Relaxed crystal structures

Ag3Ni2F7 (I4/mmm), relaxed in r2SCAN+U:
{"group": "I4/mmm", "cell": {"a": 3.945, "c": 19.953}, "sites": [["Ag", "2b", 0, 0, 0.5], ["Ag", "4e", 0, 0, 0.3132], ["Ni", "4e", 0, 0, 0.0997], ["F", "2a", 0, 0, 0], ["F", "8g", 0, 0.5, 0.0971], ["F", "4e", 0, 0, 0.1989]]}

Ag3Ni2F7 (Immm), relaxed in r2SCAN+U:
{"group": "Immm", "cell": {"a": 3.035, "b": 5.343, "c": 18.909}, "sites": [["Ag", "2c", 0.5, 0.5, 0], ["Ag", "4j", 0.5, 0, 0.3049], ["Ni", "4i", 0, 0, 0.1036], ["F", "2a", 0, 0, 0], ["F", "4i", 0, 0, 0.2079], ["F", "8l", 0, 0.249, 0.3958]]}

Ag3Ni2F7 (P-1), relaxed in r2SCAN+U:
{"group": "P-1", "cell": {"a": 5.219, "b": 5.565, "c": 6.252, "alpha": 99.8, "beta": 98.34, "gamma": 105.54}, "sites": [["Ag", "1h", 0.5, 0.5, 0.5], ["Ag", "2i", 0.8732, 0.2341, 0.3682], ["Ni", "2i", 0.1983, 0.3436, 0.9427], ["F", "1a", 0, 0, 0], ["F", "2i", 0.5511, 0.3318, 0.1103], ["F", "2i", 0.1239, 0.5622, 0.2071], ["F", "2i", 0.2412, 0.1907, 0.6427]]}

AgNiF3 (P-31m), relaxed in r2SCAN+U:
{"group": "P-31m", "cell": {"a": 5.461, "c": 5.451}, "sites": [["Ag", "1a", 0, 0, 0], ["Ag", "1b", 0, 0, 0.5], ["Ni", "2c", "1/3", "2/3", 0], ["F", "6k", 0.3823, 0, 0.2045]]}
